Relaxed point defects in CdHgBe2Te4 (I-4)

Each is one defect in a periodic cell, named by the atoms that it adds and removes. Nearby atoms may have rearranged, and its site needn't be the most stable one. Unless it was free, the lattice is the bulk crystal's, which may come from another functional.

One interstitial H atom (Be12Cd6HHg6Te24, charge +1), loosely relaxed in r2SCAN:
49
Lattice="3.0819 -9.2456 -5.9293 3.0819 9.2456 -5.9293 9.2456 -3.0819 5.9293" pbc="T T T"
Hg 6.171 -3.078 -8.914
Be 9.299 -0.066 -8.885
Hg 5.699 3.435 -8.489
Te 4.624 -4.952 -7.446
Te 7.714 -1.231 -7.434
Te 4.563 1.179 -7.399
Be 6.248 -6.14 -6.056
Cd 3.114 -3.079 -5.975
Cd 9.248 -3.093 -5.953
Be 6.186 -0.005 -5.959
Be 12.294 -0.023 -5.962
Cd 9.262 3.052 -5.937
Te 5.098 -7.894 -4.668
Te 7.39 -4.639 -4.491
Te 13.527 -4.646 -4.466
Te 4.936 -1.54 -4.499
Te 11.079 -1.542 -4.482
Te 7.395 1.544 -4.491
Te 4.928 4.623 -4.498
H 4.128 -6.828 -3.772
Hg 9.264 -6.163 -3
Be 6.161 -3.081 -3.05
Be 12.285 -3.093 -3.027
Hg 3.085 0.013 -3.005
Hg 9.238 0.013 -2.972
Be 6.18 3.093 -3.035
Hg 9.254 6.163 -2.939
Te 10.793 -10.453 -1.494
Te 7.709 -8.019 -1.515
Te 4.662 -4.289 -1.481
Te 10.791 -4.318 -1.507
Te 1.539 -1.86 -1.536
Te 7.69 -1.873 -1.532
Te 4.679 1.84 -1.547
Te 10.792 1.861 -1.508
Te 7.694 4.306 -1.509
Be 9.231 -3.091 -0.054
Cd 12.226 6.074 -0.101
Be 3.07 -3.068 -0.026
Cd 6.187 -0.021 -0.031
Cd 12.277 0.004 0.02
Be 9.23 3.064 -0.043
Te 10.4 -7.628 1.387
Te 7.984 -4.597 1.436
Te 4.326 -1.551 1.447
Te 8.014 1.527 1.439
Te 10.444 -1.557 1.452
Be 9.193 -6.126 2.911
Be 9.241 -0.005 2.92

One interstitial H atom (Be12Cd6HHg6Te24, charge -1), loosely relaxed in r2SCAN:
49
Lattice="3.0819 -9.2456 -5.9293 3.0819 9.2456 -5.9293 9.2456 -3.0819 5.9293" pbc="T T T"
Cd 6.18 0 -11.741
Hg 6.092 -3.028 -8.945
Be 9.133 -0.038 -8.872
Hg 6.231 2.948 -8.929
Te 4.563 -4.889 -7.417
Te 7.648 -1.252 -7.368
Te 4.563 1.193 -7.405
H 7.622 -4.472 -7.238
Be 6.821 -5.347 -6.548
Cd 9.053 -3.288 -5.984
Be 12.286 -0.064 -5.892
Be 6.107 -0.029 -5.931
Cd 3.079 3.046 -5.903
Cd 9.246 3.063 -5.942
Be 6.119 6.119 -5.916
Cd 3.051 -3.119 -5.844
Te 4.985 -7.752 -4.464
Te 13.464 -4.61 -4.494
Te 11.008 -1.645 -4.503
Te 7.4 1.502 -4.491
Te 4.906 -1.555 -4.401
Te 4.911 4.589 -4.438
Te 7.346 -4.677 -4.232
Be 12.256 -3.101 -2.973
Hg 9.239 -0.068 -2.983
Be 6.191 3.007 -3.009
Be 12.303 3.036 -2.952
Be 6.123 -3.072 -2.888
Hg 3.04 -0.006 -2.886
Hg 9.227 6.164 -2.907
Hg 9.258 -6.227 -2.827
Te 4.685 1.827 -1.501
Te 10.775 1.795 -1.465
Te 7.717 4.235 -1.497
Te 10.794 -10.498 -1.435
Te 7.664 -8.096 -1.444
Te 4.577 -4.337 -1.447
Te 10.779 -4.322 -1.412
Te 1.484 -1.882 -1.44
Te 7.658 -1.841 -1.405
Be 9.211 -3.096 0.035
Be 9.223 3.029 -0.015
Cd 6.101 -0.016 0.092
Te 10.443 -7.772 1.528
Te 7.996 -4.653 1.499
Te 4.248 -1.58 1.523
Te 10.448 -1.549 1.513
Te 7.991 1.522 1.507
Be 9.222 -0.011 2.987

One interstitial H atom (Be12Cd6HHg6Te24, atomic moments summing to 0.6 μB), loosely relaxed in r2SCAN:
49
Lattice="3.0819 -9.2456 -5.9293 3.0819 9.2456 -5.9293 9.2456 -3.0819 5.9293" pbc="T T T"
Hg 6.16 -3.088 -8.894
Hg 5.89 3.282 -8.757
Te 4.614 -4.962 -7.416
Te 7.704 -1.218 -7.435
Te 4.543 1.186 -7.379
Be 6.247 -6.175 -6.036
Be 6.147 -0.005 -5.959
Be 12.285 0.002 -5.963
Cd 3.086 -3.098 -5.938
Cd 9.23 -3.093 -5.948
Te 5.164 -7.949 -4.707
Te 7.373 -4.641 -4.475
Te 13.535 -4.629 -4.459
Te 4.937 -1.557 -4.482
Te 11.086 -1.546 -4.483
Te 7.401 1.543 -4.503
Te 4.936 4.637 -4.494
H 4.045 -6.842 -3.815
Be 6.209 -9.302 -2.979
Hg 9.244 -6.161 -2.974
Be 6.155 -3.081 -2.998
Be 12.294 -3.087 -2.994
Hg 3.083 0.008 -2.992
Hg 9.249 0.015 -2.972
Be 6.198 3.099 -3.044
Te 4.697 1.859 -1.566
Te 10.783 -10.456 -1.475
Te 7.678 -8.021 -1.516
Te 4.659 -4.253 -1.454
Te 10.788 -4.322 -1.5
Te 1.527 -1.873 -1.537
Te 7.707 -1.858 -1.515
Te 10.785 1.877 -1.496
Te 7.695 4.314 -1.503
Cd 12.262 6.103 -0.075
Cd 6.158 -6.164 -0.032
Be 3.083 -3.058 -0.029
Be 9.243 -3.084 -0.038
Cd 6.177 -0.009 -0.031
Cd 12.298 0.011 0.004
Be 9.223 3.078 -0.028
Te 10.351 -7.607 1.396
Te 7.995 -4.605 1.439
Te 4.331 -1.546 1.458
Te 10.448 -1.537 1.465
Te 8.008 1.531 1.456
Be 9.189 -6.124 2.913
Hg 6.171 -3.077 2.924
Be 9.226 -0.007 2.945
